Relaxed surfaces of Pb2WO5 (C2/m)

Miller indices refer to the conventional cell with roughly a = 14.2 Å, b = 5.8 Å, c = 7.4 Å, beta = 114.0°. A slab's termination, or an adsorbate's site, needn't be the most stable one. Unless it was free, the lattice is the bulk crystal's, which may come from another functional.

A (110) slab (20 O, 8 Pb and 4 W atoms), relaxed in r2SCAN+U with the first 12 atoms held:
32
Lattice="7.3809 0 0 -2.8166 7.1766 0 0 0 25.2896" pbc="T T F"
Pb 4.646 6.422 10.699
W 1.109 6.822 10.877
O 4.564 4.204 11.328
O 3.441 1.21 11.573
O 2.131 5.964 12.048
Pb 2.758 3.492 12.588
Pb -1.011 3.745 12.701
O -0.383 1.273 13.242
O -1.693 6.026 13.716
O 4.564 3.032 13.962
W 0.638 0.415 14.413
Pb 4.482 0.814 14.59
O -0.109 3.582 7.84
Pb -0.758 5.961 7.865
O 1.261 1.071 8.656
O 4.78 5.314 8.717
W 0.703 2.689 9.153
Pb 4.468 3.19 9.303
O 2.144 7.167 9.512
O 2.097 3.631 9.762
O -0.32 5.856 10.266
O -0.508 2.503 10.44
O 2.256 4.733 14.85
O 2.067 1.38 15.024
O -0.349 3.606 15.528
O 6.985 0.07 15.778
Pb 4.661 4.047 15.987
W 1.045 4.547 16.137
O 4.349 1.922 16.572
O 0.487 6.165 16.634
Pb 2.506 1.276 17.424
O 1.857 3.655 17.449

A (11-1) slab (30 O, 12 Pb and 6 W atoms), relaxed in r2SCAN+U:
48
Lattice="7.7095 0 0 -2.8048 8.0293 0 0 0 28.2355" pbc="T T F"
Pb 5.97 1.058 7.578
O 1.233 6.304 7.94
O 4.995 3.023 8.375
O 0.147 1.452 8.503
Pb 1.527 3.191 8.609
O 5.003 5.923 8.897
W 5.574 4.361 9.438
O -0.335 4.329 9.499
O 5.46 0.102 9.577
W 1.452 6.764 9.601
O -0.033 7.443 10.317
Pb 0.469 0.298 10.451
O 2.081 5.381 10.571
O 1.733 2.329 10.662
O 4.975 4.075 11.09
Pb 3.694 1.926 11.805
Pb 0.734 3.927 12.058
O 6.915 1.576 12.4
Pb 3.828 5.666 12.942
O 2.791 3.608 13.055
O 2.264 0.654 13.362
O -1.324 5.823 13.5
O 1.463 6.551 13.609
W -0.183 7.068 14.058
W 6.808 1.607 14.177
O 5.162 2.124 14.626
O 0.239 2.852 14.735
O 4.361 8.021 14.873
O 3.833 5.067 15.18
Pb 2.797 3.009 15.294
O -0.29 7.099 15.835
Pb 5.891 4.748 16.177
Pb 2.931 6.749 16.43
O 1.65 4.6 17.145
O 4.891 6.346 17.573
O 4.543 3.294 17.664
Pb 1.251 0.347 17.784
O 6.658 1.232 17.919
W 5.172 1.911 18.634
O 3.969 0.543 18.658
O -0.75 4.346 18.737
W 1.051 4.314 18.797
O 1.621 2.752 19.339
Pb 5.098 5.484 19.626
O -1.232 7.223 19.733
O 1.63 5.652 19.861
O 5.391 2.371 20.295
Pb 0.654 7.617 20.658

A (310) slab (30 O, 12 Pb and 6 W atoms), relaxed in r2SCAN+U with the first 16 atoms held:
48
Lattice="7.3809 0 0 -2.8166 10.9363 0 0 0 24.515" pbc="T T F"
O 5.688 0.841 10.868
O -0.685 10.137 11.178
O 1.748 6.681 11.393
O 4.211 8.557 11.436
O 4.181 3.189 11.635
Pb 1.83 8.924 11.926
Pb -0.058 5.444 12.146
W 5.203 1.868 12.239
W -1.707 9.186 12.276
Pb 3.554 5.61 12.369
Pb 1.666 2.13 12.589
O -0.685 7.866 12.88
O 6.665 2.497 13.079
O 1.748 4.373 13.122
O 4.181 0.918 13.337
O -2.192 10.213 13.647
O 2.079 3.529 7.647
O 5.624 5.316 7.583
O 6.76 2.3 8.032
O 4.173 7.808 8.053
O 4.28 0.651 8.234
Pb 4.47 2.879 8.473
W 0.903 2.875 8.79
W 5.149 6.515 8.772
Pb -0.205 10.234 8.771
Pb 3.291 10.493 8.83
Pb 1.615 6.789 9.125
O 1.703 1.474 9.543
O -0.745 7.175 9.591
O 1.667 9.086 9.63
O 4.057 5.634 9.899
O 0.585 4.072 10.077
O 2.911 6.982 14.438
O -0.562 5.42 14.616
O 1.828 1.968 14.885
O 4.241 3.879 14.924
O 1.793 9.581 14.972
Pb 1.88 4.265 15.39
Pb 0.205 0.562 15.685
Pb 3.7 0.821 15.744
W 5.727 4.539 15.743
W 2.593 8.179 15.725
Pb -0.974 8.176 16.042
O -0.785 10.404 16.281
O -0.677 3.247 16.462
O 4.117 8.754 16.483
O 5.253 5.738 16.932
O 1.416 7.525 16.868
